Relaxed structures from a DFT study of S at the coherent interface of Ir(111) with Ru(0001)

They can include metastable forms and reference structures, such as a clean host or a free molecule. Learned potentials proposed many of the starting structures, and made any amorphous part.

A periodic cell (Ir71Ru48S), relaxed in r2SCAN with the first 24 atoms held:
120
Lattice="8.1561 4.7089 0 -8.1561 4.7089 0 0 0 21.8295" pbc="T T T"
Ru -1.365 2.355 18.34
Ru 1.353 2.355 18.34
Ru 4.072 2.355 18.34
Ru -5.443 4.709 18.34
Ru -2.725 4.709 18.34
Ru -0.006 4.709 18.34
Ru 2.713 4.709 18.34
Ru 5.431 4.709 18.34
Ru 8.15 4.709 18.34
Ru -1.365 7.064 18.34
Ru 1.353 7.064 18.34
Ru 4.072 7.064 18.34
Ir -0.006 1.57 20.512
Ir 2.712 1.57 20.512
Ir -4.084 3.924 20.512
Ir -1.365 3.924 20.512
Ir 1.353 3.924 20.512
Ir 4.072 3.924 20.512
Ir 6.791 3.924 20.512
Ir -2.725 6.279 20.512
Ir -0.006 6.279 20.512
Ir 2.713 6.279 20.512
Ir 5.431 6.279 20.512
Ir 1.353 8.633 20.512
Ir 1.356 0.785 0.93
Ir -2.724 3.14 0.93
Ir -0.004 3.14 0.931
Ir 2.715 3.141 0.93
Ir 5.433 3.139 0.93
Ir -4.084 5.495 0.931
Ir -1.364 5.496 0.93
Ir 1.356 5.495 0.93
Ir 4.071 5.494 0.931
Ir 6.791 5.494 0.93
Ir -0.005 7.848 0.931
Ir 2.713 7.85 0.93
Ir -0.004 0.003 3.139
Ir -4.081 2.356 3.139
Ir -1.363 2.356 3.143
Ir 1.354 2.356 3.139
Ir 4.074 2.356 3.143
Ir -2.722 4.709 3.139
Ir -0.005 4.709 3.139
Ir 5.434 4.711 3.139
Ir 1.355 7.065 3.143
Ir -5.438 4.707 3.153
Ir 2.711 4.708 3.153
Ir -1.364 7.07 3.153
Ir -0.006 1.571 5.357
Ir 2.711 1.573 5.361
Ir -4.089 3.927 5.352
Ir -1.364 3.923 5.357
Ir 1.359 3.927 5.353
Ir 4.076 3.926 5.361
Ir -2.725 6.276 5.361
Ir -0.004 6.276 5.361
Ir 2.716 6.281 5.361
Ir 5.433 6.28 5.358
Ir -1.365 8.627 5.353
Ir 1.35 8.634 5.361
Ir -1.365 0.788 7.565
Ir 1.331 0.798 7.58
Ir -5.441 3.142 7.571
Ir -2.722 3.139 7.564
Ir -0.008 3.138 7.565
Ir 2.711 3.141 7.572
Ir 5.434 3.14 7.571
Ir -4.084 5.491 7.571
Ir -1.364 5.468 7.58
Ir 1.354 5.492 7.572
Ir 4.095 5.507 7.579
Ir -0.008 7.849 7.571
Ir 1.39 2.365 9.799
Ir 4.073 2.355 9.834
Ir -5.447 4.713 9.824
Ir -2.751 4.739 9.799
Ir 0.022 4.735 9.799
Ir 2.718 4.712 9.822
Ir 5.424 4.676 9.799
Ir -1.364 7.059 9.824
Ir 1.355 7.064 9.834
Ir 4.04 7.074 9.799
Ir 0.007 9.379 9.799
S -1.379 2.354 10.431
Ru 0.043 1.537 12.006
Ru 2.703 1.565 12
Ru -6.805 3.931 12.001
Ru -4.089 3.925 11.987
Ru 1.354 3.925 11.985
Ru 4.07 3.931 12
Ru 6.789 3.92 11.986
Ru -1.369 3.985 12.009
Ru 5.373 6.245 12.013
Ru -2.721 6.274 12.001
Ru -0.015 6.273 12
Ru 2.717 6.274 12
Ru -4.091 2.363 14.119
Ru -1.367 2.354 14.123
Ru 1.355 2.364 14.117
Ru 4.07 2.355 14.109
Ru -5.443 4.708 14.119
Ru -2.736 4.708 14.118
Ru 0.003 4.707 14.117
Ru 2.711 4.708 14.117
Ru 5.436 4.699 14.119
Ru 8.143 4.701 14.118
Ru -1.367 7.065 14.119
Ru 1.352 7.063 14.109
Ru -0.007 1.569 16.234
Ru 2.712 1.568 16.232
Ru -4.088 3.924 16.24
Ru -1.367 3.924 16.233
Ru 1.353 3.924 16.239
Ru 4.068 3.924 16.232
Ru 6.789 3.922 16.24
Ru -2.726 6.28 16.232
Ru -0.008 6.279 16.232
Ru 2.71 6.276 16.232
Ru 5.428 6.277 16.235
Ru 1.353 8.632 16.231

A periodic cell (Ir71Ru48S), relaxed in r2SCAN with the first 24 atoms held:
120
Lattice="8.1561 4.7089 0 -8.1561 4.7089 0 0 0 21.8295" pbc="T T T"
Ru -1.365 2.355 18.34
Ru 1.353 2.355 18.34
Ru 4.072 2.355 18.34
Ru -5.443 4.709 18.34
Ru -2.725 4.709 18.34
Ru -0.006 4.709 18.34
Ru 2.713 4.709 18.34
Ru 5.431 4.709 18.34
Ru 8.15 4.709 18.34
Ru -1.365 7.064 18.34
Ru 1.353 7.064 18.34
Ru 4.072 7.064 18.34
Ir -0.006 1.57 20.512
Ir 2.712 1.57 20.512
Ir -4.084 3.924 20.512
Ir -1.365 3.924 20.512
Ir 1.353 3.924 20.512
Ir 4.072 3.924 20.512
Ir 6.791 3.924 20.512
Ir -2.725 6.279 20.512
Ir -0.006 6.279 20.512
Ir 2.713 6.279 20.512
Ir 5.431 6.279 20.512
Ir 1.353 8.633 20.512
Ir -2.724 3.14 0.932
Ir -0.004 3.139 0.928
Ir 2.717 3.14 0.929
Ir 5.433 3.136 0.928
Ir -6.796 5.491 0.937
Ir -4.08 5.494 0.929
Ir -1.364 5.493 0.93
Ir 1.358 5.496 0.928
Ir 4.074 5.494 0.93
Ir 6.794 5.494 0.928
Ir -0.004 7.847 0.929
Ir 2.716 7.847 0.93
Ir -1.361 2.354 3.131
Ir 1.354 2.359 3.144
Ir 4.073 2.353 3.147
Ir -5.448 4.714 3.132
Ir -2.718 4.711 3.148
Ir 0.008 4.713 3.128
Ir 2.717 4.712 3.148
Ir 5.436 4.697 3.128
Ir 8.147 4.71 3.145
Ir -1.363 7.062 3.148
Ir 1.357 7.065 3.147
Ir 4.076 7.06 3.148
Ir 0.011 1.56 5.348
Ir -1.366 3.943 5.349
Ir 5.416 6.271 5.349
Ir 2.712 1.573 5.363
Ir -4.124 3.946 5.35
Ir 1.366 3.929 5.355
Ir 4.074 3.927 5.363
Ir -2.737 6.27 5.385
Ir -0.007 6.276 5.362
Ir 2.714 6.294 5.385
Ir -1.364 8.622 5.354
Ir 1.351 8.632 5.364
S -2.28 2.892 7.258
Ir 0.012 3.148 7.59
Ir 2.721 3.135 7.58
Ir -6.783 5.484 7.579
Ir -4.091 5.504 7.584
Ir -1.376 5.53 7.6
Ir 1.364 5.474 7.584
Ir 4.035 5.484 7.599
Ir 6.789 5.476 7.59
Ir 0 7.846 7.58
Ir 2.701 7.849 7.584
Ir -2.702 7.85 7.583
Ir 1.351 2.356 9.829
Ir 4.071 2.356 9.831
Ir -5.423 4.699 9.817
Ir -2.734 4.726 9.847
Ir -0.032 4.712 9.832
Ir 2.708 4.712 9.833
Ir 5.417 4.733 9.832
Ir 8.149 4.711 9.829
Ir -1.369 7.069 9.833
Ir 1.352 7.064 9.831
Ir 4.052 7.064 9.848
Ir -1.365 2.355 9.882
Ru -0.009 1.568 12.008
Ru 2.709 1.568 12
Ru -4.093 3.927 12.009
Ru -1.371 3.928 12.011
Ru 1.345 3.922 12.003
Ru 4.066 3.926 12.004
Ru 6.785 3.928 12.003
Ru -2.73 6.275 12.004
Ru -0.013 6.279 12.003
Ru 2.712 6.281 12.005
Ru 5.422 6.277 12.01
Ru 1.351 8.633 12.001
Ru -1.369 2.354 14.117
Ru 1.352 2.353 14.109
Ru 4.07 2.356 14.108
Ru -5.445 4.709 14.111
Ru -2.729 4.709 14.116
Ru -0.009 4.71 14.112
Ru 2.707 4.709 14.108
Ru 5.428 4.71 14.113
Ru 8.149 4.709 14.11
Ru -1.37 7.066 14.108
Ru 1.349 7.062 14.108
Ru 4.069 7.064 14.116
Ru -0.007 1.569 16.232
Ru 2.709 1.57 16.232
Ru -4.087 3.925 16.232
Ru -1.366 3.925 16.231
Ru 1.352 3.924 16.231
Ru 4.069 3.923 16.23
Ru 6.788 3.923 16.232
Ru -2.727 6.279 16.232
Ru -0.008 6.279 16.231
Ru 2.71 6.279 16.232
Ru 5.429 6.277 16.232
Ru 1.351 8.633 16.231

A periodic cell (Ir72Ru48S), relaxed in r2SCAN with the first 24 atoms held:
121
Lattice="8.1561 4.7089 0 -8.1561 4.7089 0 0 0 21.8295" pbc="T T T"
Ru -1.365 2.355 18.34
Ru 1.353 2.355 18.34
Ru 4.072 2.355 18.34
Ru -5.443 4.709 18.34
Ru -2.725 4.709 18.34
Ru -0.006 4.709 18.34
Ru 2.713 4.709 18.34
Ru 5.431 4.709 18.34
Ru 8.15 4.709 18.34
Ru -1.365 7.064 18.34
Ru 1.353 7.064 18.34
Ru 4.072 7.064 18.34
Ir -0.006 1.57 20.512
Ir 2.712 1.57 20.512
Ir -4.084 3.924 20.512
Ir -1.365 3.924 20.512
Ir 1.353 3.924 20.512
Ir 4.072 3.924 20.512
Ir 6.791 3.924 20.512
Ir -2.725 6.279 20.512
Ir -0.006 6.279 20.512
Ir 2.713 6.279 20.512
Ir 5.431 6.279 20.512
Ir 1.353 8.633 20.512
Ir 1.353 0.785 0.92
Ir -2.724 3.139 0.917
Ir -0.005 3.139 0.918
Ir 2.712 3.139 0.917
Ir 5.431 3.139 0.917
Ir -4.084 5.493 0.917
Ir -1.366 5.494 0.918
Ir 1.354 5.494 0.917
Ir 4.072 5.493 0.918
Ir 6.792 5.494 0.918
Ir -0.006 7.849 0.918
Ir 2.713 7.849 0.918
Ir -1.365 2.356 3.122
Ir 1.354 2.354 3.122
Ir 4.074 2.355 3.122
Ir -5.443 4.71 3.122
Ir -2.724 4.71 3.12
Ir -0.006 4.709 3.12
Ir 2.714 4.709 3.12
Ir 5.432 4.71 3.119
Ir 8.151 4.709 3.123
Ir -1.364 7.063 3.119
Ir 1.354 7.062 3.122
Ir 4.072 7.063 3.12
Ir -0.006 1.569 5.331
Ir 2.712 1.569 5.331
Ir -4.088 3.926 5.324
Ir -1.367 3.925 5.327
Ir 1.353 3.92 5.324
Ir 4.072 3.925 5.327
Ir 6.793 3.925 5.324
Ir -2.724 6.278 5.327
Ir -0.007 6.277 5.327
Ir 2.713 6.277 5.327
Ir 5.43 6.279 5.327
Ir 1.353 8.633 5.331
Ir 1.353 0.784 7.54
Ir -2.733 3.143 7.52
Ir -0.008 3.14 7.536
Ir 2.714 3.139 7.536
Ir 5.441 3.144 7.52
Ir -4.083 5.495 7.536
Ir -1.366 5.493 7.531
Ir 1.353 5.483 7.52
Ir 4.071 5.493 7.531
Ir 6.789 5.495 7.535
Ir -0.006 7.846 7.535
Ir 2.712 7.845 7.536
Ir -1.387 2.367 9.726
Ir 4.095 2.367 9.727
Ir 1.353 7.038 9.726
Ir 1.353 2.367 9.765
Ir -5.432 4.702 9.765
Ir -2.721 4.713 9.779
Ir -0.013 4.709 9.78
Ir 2.718 4.709 9.779
Ir 5.427 4.712 9.779
Ir 8.138 4.702 9.765
Ir -1.364 7.058 9.779
Ir 4.069 7.057 9.78
Ru -0.176 1.664 11.885
Ru 2.878 1.665 11.884
Ru -4.044 3.898 11.945
Ru 6.746 3.898 11.944
Ru 1.351 3.972 11.945
Ru 1.351 8.439 11.885
Ru -2.731 1.58 11.966
Ru -1.38 3.92 11.966
Ru 4.081 3.92 11.965
Ru -2.723 6.288 11.965
Ru 0.001 6.268 11.966
Ru 2.702 6.267 11.966
S 1.351 0.783 13.094
Ru -1.404 2.377 14.122
Ru 4.108 2.375 14.123
Ru -2.702 4.698 14.096
Ru -0.011 4.732 14.095
Ru 2.715 4.734 14.096
Ru 5.407 4.698 14.094
Ru -1.387 7.048 14.094
Ru 1.354 7.019 14.122
Ru 4.09 7.047 14.095
Ru 1.353 2.603 14.19
Ru -5.228 4.585 14.189
Ru 7.932 4.583 14.191
Ru -1.363 3.927 16.239
Ru 4.07 3.927 16.24
Ru -2.723 6.275 16.24
Ru -0.011 6.279 16.239
Ru 2.716 6.28 16.239
Ru 5.43 6.274 16.239
Ru -0.014 1.575 16.25
Ru 2.718 1.573 16.252
Ru -4.051 3.905 16.288
Ru 6.755 3.904 16.29
Ru 1.353 3.962 16.288
Ru 1.353 8.624 16.25

A slab (Ir72Ru48S), relaxed in r2SCAN with the first 24 atoms held:
121
Lattice="8.1561 4.7089 0 -8.1561 4.7089 0 0 0 32.53" pbc="T T F"
Ru -1.365 2.354 12.793
Ru 1.354 2.354 12.793
Ru 4.073 2.354 12.793
Ru -5.443 4.709 12.793
Ru -2.724 4.709 12.793
Ru -0.005 4.709 12.793
Ru 2.713 4.709 12.793
Ru 5.432 4.709 12.793
Ru 8.151 4.709 12.793
Ru -1.365 7.063 12.793
Ru 1.354 7.063 12.793
Ru 4.073 7.063 12.793
Ir -0.005 1.57 14.965
Ir 2.713 1.569 14.965
Ir -4.083 3.924 14.965
Ir -1.365 3.924 14.965
Ir 1.354 3.924 14.965
Ir 4.073 3.924 14.965
Ir 6.791 3.924 14.965
Ir -2.724 6.278 14.965
Ir -0.005 6.278 14.965
Ir 2.713 6.278 14.965
Ir 5.432 6.278 14.965
Ir 1.354 8.633 14.965
S 8.148 4.708 4.87
Ru -0.007 1.682 6.436
Ru 6.689 3.865 6.435
Ru 1.451 8.575 6.436
Ru 2.752 1.592 6.518
Ru -4.101 3.908 6.504
Ru -1.347 3.917 6.503
Ru 1.332 3.917 6.504
Ru 4.085 3.907 6.504
Ru -0.007 6.232 6.517
Ru -2.732 6.298 6.504
Ru 2.717 6.297 6.503
Ru 5.391 6.3 6.517
Ru -1.359 2.354 8.541
Ru 1.347 2.353 8.542
Ru -5.447 4.703 8.541
Ru -2.725 4.708 8.549
Ru 2.712 4.708 8.549
Ru 5.434 4.703 8.54
Ru -1.369 7.068 8.54
Ru 1.356 7.068 8.541
Ru 4.077 2.357 8.553
Ru -0.007 4.702 8.552
Ru 8.15 4.708 8.568
Ru 4.066 7.065 8.552
Ru -0.009 1.565 10.676
Ru 2.711 1.568 10.686
Ru -4.09 3.925 10.674
Ru -1.368 3.918 10.674
Ru 1.351 3.917 10.674
Ru 4.074 3.925 10.675
Ru 6.79 3.923 10.676
Ru -2.723 6.279 10.674
Ru -0.008 6.276 10.687
Ru 2.706 6.278 10.674
Ru 5.429 6.277 10.687
Ru 1.349 8.632 10.676
Ir -1.364 0.787 17.215
Ir 1.355 0.787 17.215
Ir -5.441 3.141 17.213
Ir -2.722 3.141 17.214
Ir -0.004 3.142 17.214
Ir 2.714 3.141 17.215
Ir 5.433 3.141 17.213
Ir -4.082 5.496 17.215
Ir -1.364 5.496 17.214
Ir 1.355 5.497 17.214
Ir 4.074 5.495 17.214
Ir -0.004 7.85 17.215
Ir -0.003 0.004 19.431
Ir -4.081 2.358 19.432
Ir -1.362 2.359 19.43
Ir 1.356 2.359 19.43
Ir 4.075 2.358 19.432
Ir -5.44 4.713 19.43
Ir -2.722 4.713 19.43
Ir -0.003 4.713 19.432
Ir 2.716 4.713 19.43
Ir 5.434 4.713 19.43
Ir -1.362 7.067 19.43
Ir 1.356 7.067 19.43
Ir -2.722 1.574 21.658
Ir -0.004 1.574 21.657
Ir 2.715 1.574 21.658
Ir -6.801 3.929 21.657
Ir -4.082 3.929 21.658
Ir -1.363 3.929 21.658
Ir 1.355 3.929 21.658
Ir 4.074 3.929 21.658
Ir 6.793 3.929 21.657
Ir -2.723 6.283 21.658
Ir -0.004 6.283 21.658
Ir 2.715 6.283 21.658
Ir -1.363 0.79 23.865
Ir 1.356 0.79 23.865
Ir -5.441 3.145 23.865
Ir -2.722 3.145 23.865
Ir -0.004 3.145 23.865
Ir 2.715 3.145 23.865
Ir 5.434 3.145 23.865
Ir -4.082 5.499 23.865
Ir -1.363 5.499 23.865
Ir 1.356 5.499 23.865
Ir 4.074 5.5 23.865
Ir -0.004 7.854 23.865
Ir -0.003 0.006 26.036
Ir -4.082 2.36 26.036
Ir -1.363 2.361 26.035
Ir 1.356 2.361 26.035
Ir 4.074 2.36 26.036
Ir -5.441 4.715 26.035
Ir -2.722 4.715 26.036
Ir -0.003 4.715 26.036
Ir 2.715 4.715 26.036
Ir 5.434 4.715 26.035
Ir -1.363 7.069 26.035
Ir 1.356 7.069 26.035

A slab (Ir72Ru48S), relaxed in r2SCAN with the first 24 atoms held:
121
Lattice="8.1561 4.7089 0 -8.1561 4.7089 0 0 0 32.53" pbc="T T F"
Ru -1.365 2.354 12.793
Ru 1.354 2.354 12.793
Ru 4.073 2.354 12.793
Ru -5.443 4.709 12.793
Ru -2.724 4.709 12.793
Ru -0.005 4.709 12.793
Ru 2.713 4.709 12.793
Ru 5.432 4.709 12.793
Ru 8.151 4.709 12.793
Ru -1.365 7.063 12.793
Ru 1.354 7.063 12.793
Ru 4.073 7.063 12.793
Ir -0.005 1.57 14.965
Ir 2.713 1.569 14.965
Ir -4.083 3.924 14.965
Ir -1.365 3.924 14.965
Ir 1.354 3.924 14.965
Ir 4.073 3.924 14.965
Ir 6.791 3.924 14.965
Ir -2.724 6.278 14.965
Ir -0.005 6.278 14.965
Ir 2.713 6.278 14.965
Ir 5.432 6.278 14.965
Ir 1.354 8.633 14.965
Ru -0.006 1.569 6.504
Ru 2.712 1.569 6.504
Ru -4.084 3.923 6.504
Ru -1.366 3.924 6.504
Ru 1.353 3.923 6.504
Ru 4.072 3.923 6.504
Ru 6.79 3.923 6.504
Ru -2.725 6.277 6.504
Ru -0.006 6.278 6.504
Ru 2.713 6.278 6.504
Ru 5.431 6.278 6.504
Ru 1.353 8.632 6.504
Ru -1.365 2.354 8.546
Ru 1.354 2.354 8.545
Ru 4.072 2.354 8.546
Ru -5.443 4.709 8.545
Ru -2.724 4.708 8.545
Ru -0.006 4.708 8.545
Ru 2.713 4.708 8.545
Ru 5.432 4.708 8.545
Ru 8.151 4.708 8.545
Ru -1.365 7.063 8.545
Ru 1.354 7.063 8.546
Ru 4.072 7.063 8.545
Ru -0.008 1.568 10.676
Ru 2.711 1.568 10.676
Ru -4.086 3.922 10.676
Ru -1.367 3.923 10.676
Ru 1.352 3.922 10.676
Ru 4.07 3.923 10.676
Ru 6.789 3.923 10.676
Ru -2.726 6.277 10.676
Ru -0.008 6.277 10.676
Ru 2.711 6.277 10.676
Ru 5.429 6.277 10.676
Ru 1.352 8.631 10.676
Ir -1.363 0.786 17.215
Ir 1.356 0.786 17.211
Ir -5.441 3.141 17.214
Ir -2.722 3.141 17.212
Ir -0.004 3.141 17.215
Ir 2.716 3.141 17.215
Ir 5.434 3.141 17.212
Ir -4.081 5.495 17.215
Ir -1.363 5.495 17.213
Ir 1.356 5.495 17.212
Ir 4.074 5.495 17.213
Ir -0.004 7.849 17.215
Ir -0.001 0.004 19.431
Ir -4.079 2.358 19.431
Ir -1.359 2.355 19.428
Ir 1.357 2.355 19.431
Ir 4.073 2.355 19.427
Ir -5.441 4.712 19.431
Ir -2.721 4.709 19.431
Ir -0.001 4.712 19.431
Ir 2.714 4.712 19.431
Ir 5.435 4.71 19.431
Ir -1.363 7.067 19.431
Ir 1.357 7.069 19.428
Ir -2.727 1.574 21.652
Ir -0.007 1.575 21.66
Ir 2.72 1.575 21.66
Ir -4.081 3.927 21.663
Ir -1.366 3.93 21.651
Ir 1.356 3.927 21.663
Ir 4.08 3.93 21.651
Ir 6.794 3.927 21.663
Ir -2.716 6.283 21.651
Ir -0.004 6.276 21.652
Ir 2.717 6.276 21.651
Ir 1.356 8.63 21.66
Ir 1.356 0.788 23.841
Ir -1.352 0.789 23.871
Ir -2.72 3.142 23.856
Ir 0.003 3.135 23.869
Ir 2.713 3.133 23.87
Ir 5.434 3.142 23.854
Ir -5.444 3.151 23.869
Ir -4.09 5.498 23.87
Ir -1.362 5.496 23.864
Ir 1.357 5.498 23.856
Ir 4.075 5.497 23.864
Ir 0.003 7.859 23.871
Ir -1.396 2.378 26.025
Ir 4.109 2.377 26.024
Ir -2.713 4.715 26.034
Ir -0.01 4.717 26.032
Ir 2.723 4.718 26.034
Ir 5.427 4.715 26.033
Ir 1.357 7.027 26.025
Ir -1.364 7.058 26.033
Ir 4.076 7.058 26.032
Ir 1.357 2.404 26.115
Ir -5.4 4.689 26.115
Ir 8.113 4.689 26.115
S 1.357 0.788 27.736

A slab (Ir72Ru48S), relaxed in r2SCAN with the first 24 atoms held:
121
Lattice="8.1561 4.7089 0 -8.1561 4.7089 0 0 0 32.53" pbc="T T F"
Ru -1.365 2.354 12.793
Ru 1.354 2.354 12.793
Ru 4.073 2.354 12.793
Ru -5.443 4.709 12.793
Ru -2.724 4.709 12.793
Ru -0.005 4.709 12.793
Ru 2.713 4.709 12.793
Ru 5.432 4.709 12.793
Ru 8.151 4.709 12.793
Ru -1.365 7.063 12.793
Ru 1.354 7.063 12.793
Ru 4.073 7.063 12.793
Ir -0.005 1.57 14.965
Ir 2.713 1.569 14.965
Ir -4.083 3.924 14.965
Ir -1.365 3.924 14.965
Ir 1.354 3.924 14.965
Ir 4.073 3.924 14.965
Ir 6.791 3.924 14.965
Ir -2.724 6.278 14.965
Ir -0.005 6.278 14.965
Ir 2.713 6.278 14.965
Ir 5.432 6.278 14.965
Ir 1.354 8.633 14.965
Ru -0.007 1.569 6.504
Ru 2.712 1.569 6.504
Ru -4.084 3.923 6.504
Ru -1.366 3.923 6.504
Ru 1.353 3.923 6.504
Ru 4.071 3.923 6.504
Ru 6.79 3.923 6.504
Ru -2.725 6.278 6.504
Ru -0.006 6.278 6.504
Ru 2.712 6.278 6.504
Ru 5.431 6.278 6.504
Ru 1.353 8.632 6.504
Ru -1.365 2.354 8.545
Ru 1.353 2.354 8.545
Ru 4.072 2.354 8.545
Ru -5.443 4.709 8.545
Ru -2.724 4.708 8.545
Ru -0.006 4.708 8.545
Ru 2.713 4.708 8.545
Ru 5.431 4.708 8.545
Ru 8.15 4.709 8.545
Ru -1.365 7.063 8.545
Ru 1.354 7.063 8.545
Ru 4.072 7.063 8.545
Ru -0.008 1.568 10.676
Ru 2.711 1.568 10.676
Ru -4.086 3.923 10.675
Ru -1.367 3.922 10.676
Ru 1.352 3.922 10.676
Ru 4.07 3.923 10.675
Ru 6.789 3.922 10.676
Ru -2.727 6.277 10.676
Ru -0.008 6.277 10.675
Ru 2.711 6.277 10.676
Ru 5.43 6.277 10.676
Ru 1.351 8.631 10.676
Ir 1.356 0.786 17.217
Ir -5.441 3.141 17.212
Ir -2.723 3.14 17.213
Ir -0.004 3.14 17.217
Ir 2.716 3.14 17.213
Ir 5.434 3.14 17.212
Ir -4.082 5.494 17.212
Ir -1.362 5.495 17.212
Ir 1.356 5.495 17.212
Ir 4.074 5.495 17.212
Ir 6.793 5.495 17.218
Ir -0.004 7.849 17.213
Ir -0.002 0.004 19.433
Ir -4.078 2.355 19.43
Ir -1.36 2.355 19.433
Ir 1.356 2.356 19.432
Ir 4.073 2.354 19.429
Ir -5.439 4.71 19.432
Ir -2.718 4.709 19.429
Ir -0.003 4.712 19.432
Ir 2.713 4.709 19.429
Ir 5.434 4.71 19.432
Ir -1.362 7.068 19.43
Ir 1.357 7.069 19.429
Ir -4.091 3.933 21.637
Ir 4.087 3.932 21.638
Ir -0.002 6.268 21.637
Ir -2.722 1.574 21.664
Ir -0.002 1.571 21.663
Ir 2.716 1.574 21.664
Ir -1.365 3.924 21.665
Ir 1.359 3.925 21.664
Ir 6.796 3.924 21.664
Ir -2.721 6.281 21.657
Ir 2.716 6.28 21.658
Ir 1.354 8.633 21.665
Ir -1.357 0.789 23.873
Ir 1.353 0.79 23.873
Ir -5.437 3.145 23.86
Ir -2.717 3.14 23.864
Ir -0.002 3.136 23.873
Ir 2.714 3.14 23.862
Ir 5.434 3.144 23.859
Ir -4.082 5.493 23.86
Ir -1.358 5.496 23.86
Ir 1.354 5.495 23.86
Ir 4.077 5.493 23.859
Ir -0.002 7.854 23.864
Ir -5.395 4.684 26.034
Ir -2.719 4.715 26.029
Ir 2.714 4.715 26.03
Ir 5.388 4.684 26.035
Ir -0.003 4.763 26.034
Ir -4.078 7.061 26.03
Ir -1.366 7.067 26.03
Ir 1.362 7.065 26.029
Ir 4.074 7.061 26.03
Ir -1.397 2.376 26.112
Ir 1.391 2.376 26.111
Ir -0.003 9.38 26.112
S -0.002 1.572 27.745

A slab (Ir71Ru48S), relaxed in r2SCAN with the first 24 atoms held:
120
Lattice="8.1561 4.7089 0 -8.1561 4.7089 0 0 0 32.53" pbc="T T F"
Ru -1.365 2.354 12.793
Ru 1.354 2.354 12.793
Ru 4.073 2.354 12.793
Ru -5.443 4.709 12.793
Ru -2.724 4.709 12.793
Ru -0.005 4.709 12.793
Ru 2.713 4.709 12.793
Ru 5.432 4.709 12.793
Ru 8.151 4.709 12.793
Ru -1.365 7.063 12.793
Ru 1.354 7.063 12.793
Ru 4.073 7.063 12.793
Ir -0.005 1.57 14.965
Ir 2.713 1.569 14.965
Ir -4.083 3.924 14.965
Ir -1.365 3.924 14.965
Ir 1.354 3.924 14.965
Ir 4.073 3.924 14.965
Ir 6.791 3.924 14.965
Ir -2.724 6.278 14.965
Ir -0.005 6.278 14.965
Ir 2.713 6.278 14.965
Ir 5.432 6.278 14.965
Ir 1.354 8.633 14.965
S -1.367 2.352 4.873
Ru 0.092 1.512 6.438
Ru -1.366 4.036 6.438
Ru 5.33 6.219 6.438
Ru -6.799 3.943 6.504
Ru -4.125 3.946 6.518
Ru 1.393 3.946 6.519
Ru 4.065 3.943 6.506
Ru -5.46 6.263 6.505
Ru -2.706 6.271 6.505
Ru -0.028 6.271 6.506
Ru 2.726 6.261 6.506
Ru -1.367 8.585 6.518
Ru -0.003 0.004 8.542
Ru 1.349 2.348 8.543
Ru 4.071 2.353 8.55
Ru -2.719 4.708 8.542
Ru -0.013 4.707 8.543
Ru 5.428 4.713 8.541
Ru 1.353 7.062 8.55
Ru 4.075 7.057 8.541
Ru -1.366 2.353 8.57
Ru -5.449 4.711 8.553
Ru 2.718 4.711 8.553
Ru -1.366 7.057 8.553
Ru -0.01 1.568 10.677
Ru 2.706 1.57 10.674
Ru -4.087 3.922 10.687
Ru -1.368 3.92 10.677
Ru 1.351 3.922 10.687
Ru 4.074 3.924 10.675
Ru 6.788 3.922 10.687
Ru -2.727 6.272 10.674
Ru -0.008 6.272 10.674
Ru 2.715 6.279 10.674
Ru 5.43 6.277 10.677
Ru 1.347 8.633 10.674
Ir -2.721 3.139 17.211
Ir -0.005 3.139 17.211
Ir 2.715 3.139 17.216
Ir 5.433 3.14 17.215
Ir -6.797 5.492 17.215
Ir -4.08 5.493 17.215
Ir -1.363 5.497 17.215
Ir 1.355 5.494 17.216
Ir 4.072 5.492 17.216
Ir 6.793 5.495 17.211
Ir -0.003 7.849 17.215
Ir 2.716 7.847 17.215
Ir -0.002 0.002 19.427
Ir -4.078 2.354 19.427
Ir -1.361 2.355 19.436
Ir 1.356 2.354 19.427
Ir 4.077 2.354 19.426
Ir -5.434 4.706 19.442
Ir -2.719 4.708 19.427
Ir -0.003 4.708 19.427
Ir 2.712 4.706 19.442
Ir 5.436 4.711 19.427
Ir -1.361 7.07 19.442
Ir 1.357 7.064 19.425
Ir -2.716 1.571 21.655
Ir -0.005 1.571 21.657
Ir 2.715 1.574 21.66
Ir -4.081 3.924 21.652
Ir -1.361 3.92 21.657
Ir 1.359 3.924 21.652
Ir 4.082 3.923 21.661
Ir 6.795 3.922 21.652
Ir -2.723 6.274 21.66
Ir 0.002 6.274 21.659
Ir 2.719 6.284 21.661
Ir 1.353 8.632 21.66
Ir -1.36 0.82 23.9
Ir 1.337 0.797 23.867
Ir -2.688 3.121 23.9
Ir -0.031 3.121 23.9
Ir -5.437 3.153 23.853
Ir 2.716 3.15 23.852
Ir -4.09 5.486 23.852
Ir -1.36 5.468 23.867
Ir 1.368 5.486 23.852
Ir 4.099 5.506 23.867
Ir -2.707 7.842 23.853
Ir -0.012 7.842 23.852
Ir 1.377 2.36 26.004
Ir 4.078 2.356 26.033
Ir -5.44 4.709 26.033
Ir -2.732 4.72 26.004
Ir 0.014 4.721 26.004
Ir 2.72 4.71 26.03
Ir 5.433 4.689 26.004
Ir -1.36 7.061 26.033
Ir 1.361 7.063 26.033
Ir 4.059 7.069 26.004
Ir 0.004 9.4 26.004
